Relaxed structures: Sr2Zn3Al

In Sr2Zn3Al, a fraction x of the Zn atoms was replaced by Hg. Every composition used one cell of 6 atoms with 3 of these sites, and the atoms and the lattice relaxed.

Sr2Zn3Al (P-6m2), relaxed in SG4 (VASP):
{"group": "P-6m2", "cell": {"a": 4.524, "c": 8.368}, "sites": [["Al", "1f", "2/3", "1/3", 0.5], ["Sr", "2g", 0, 0, 0.2464], ["Zn", "1c", "1/3", "2/3", 0], ["Zn", "1d", "1/3", "2/3", 0.5], ["Zn", "1e", "2/3", "1/3", 0]]}

Sr2Zn3Al (P-6m2), relaxed in AM05 (SIESTA):
{"group": "P-6m2", "cell": {"a": 4.523, "c": 8.258}, "sites": [["Al", "1f", "2/3", "1/3", 0.5], ["Sr", "2g", 0, 0, 0.2458], ["Zn", "1c", "1/3", "2/3", 0], ["Zn", "1d", "1/3", "2/3", 0.5], ["Zn", "1e", "2/3", "1/3", 0]]}

Sr2Zn2HgAl (P-6m2), relaxed in PBEsol (GPAW):
{"group": "P-6m2", "cell": {"a": 4.621, "c": 8.303}, "sites": [["Al", "1f", "2/3", "1/3", 0.5], ["Hg", "1c", "1/3", "2/3", 0], ["Sr", "2g", 0, 0, 0.251], ["Zn", "1d", "1/3", "2/3", 0.5], ["Zn", "1e", "2/3", "1/3", 0]]}

Sr2Zn2HgAl (P-6m2), relaxed in SG4 (VASP):
{"group": "P-6m2", "cell": {"a": 4.635, "c": 8.255}, "sites": [["Al", "1f", "2/3", "1/3", 0.5], ["Hg", "1c", "1/3", "2/3", 0], ["Sr", "2g", 0, 0, 0.2511], ["Zn", "1d", "1/3", "2/3", 0.5], ["Zn", "1e", "2/3", "1/3", 0]]}

Sr2Zn2HgAl (P-6m2), relaxed in AM05 (SIESTA):
{"group": "P-6m2", "cell": {"a": 4.62, "c": 8.086}, "sites": [["Al", "1f", "2/3", "1/3", 0.5], ["Hg", "1c", "1/3", "2/3", 0], ["Sr", "2g", 0, 0, 0.2504], ["Zn", "1d", "1/3", "2/3", 0.5], ["Zn", "1e", "2/3", "1/3", 0]]}

Sr2ZnHg2Al (P-6m2), relaxed in PBEsol (GPAW):
{"group": "P-6m2", "cell": {"a": 4.697, "c": 8.288}, "sites": [["Al", "1f", "2/3", "1/3", 0.5], ["Hg", "1d", "1/3", "2/3", 0.5], ["Hg", "1e", "2/3", "1/3", 0], ["Sr", "2g", 0, 0, 0.2461], ["Zn", "1c", "1/3", "2/3", 0]]}

Sr2ZnHg2Al (P-6m2), relaxed in SG4 (VASP):
{"group": "P-6m2", "cell": {"a": 4.704, "c": 8.245}, "sites": [["Al", "1f", "2/3", "1/3", 0.5], ["Hg", "1d", "1/3", "2/3", 0.5], ["Hg", "1e", "2/3", "1/3", 0], ["Sr", "2g", 0, 0, 0.2469], ["Zn", "1c", "1/3", "2/3", 0]]}

Sr2ZnHg2Al (P-6m2), relaxed in AM05 (SIESTA):
{"group": "P-6m2", "cell": {"a": 4.668, "c": 8.154}, "sites": [["Al", "1f", "2/3", "1/3", 0.5], ["Hg", "1d", "1/3", "2/3", 0.5], ["Hg", "1e", "2/3", "1/3", 0], ["Sr", "2g", 0, 0, 0.2453], ["Zn", "1c", "1/3", "2/3", 0]]}

Sr2Hg3Al (P-6m2), unstable to distortion according to a learned potential, relaxed in PBEsol (GPAW):
{"group": "P-6m2", "cell": {"a": 4.905, "c": 7.736}, "sites": [["Al", "1f", "2/3", "1/3", 0.5], ["Hg", "1c", "1/3", "2/3", 0], ["Hg", "1d", "1/3", "2/3", 0.5], ["Hg", "1e", "2/3", "1/3", 0], ["Sr", "2g", 0, 0, 0.2497]]}

Sr2Hg3Al (P-6m2), unstable to distortion according to a learned potential, relaxed in SG4 (VASP):
{"group": "P-6m2", "cell": {"a": 4.907, "c": 7.707}, "sites": [["Al", "1f", "2/3", "1/3", 0.5], ["Hg", "1c", "1/3", "2/3", 0], ["Hg", "1d", "1/3", "2/3", 0.5], ["Hg", "1e", "2/3", "1/3", 0], ["Sr", "2g", 0, 0, 0.2498]]}

Sr2Hg3Al (P-6m2), unstable to distortion according to a learned potential, relaxed in AM05 (SIESTA):
{"group": "P-6m2", "cell": {"a": 4.846, "c": 7.629}, "sites": [["Al", "1f", "2/3", "1/3", 0.5], ["Hg", "1c", "1/3", "2/3", 0], ["Hg", "1d", "1/3", "2/3", 0.5], ["Hg", "1e", "2/3", "1/3", 0], ["Sr", "2g", 0, 0, 0.2477]]}
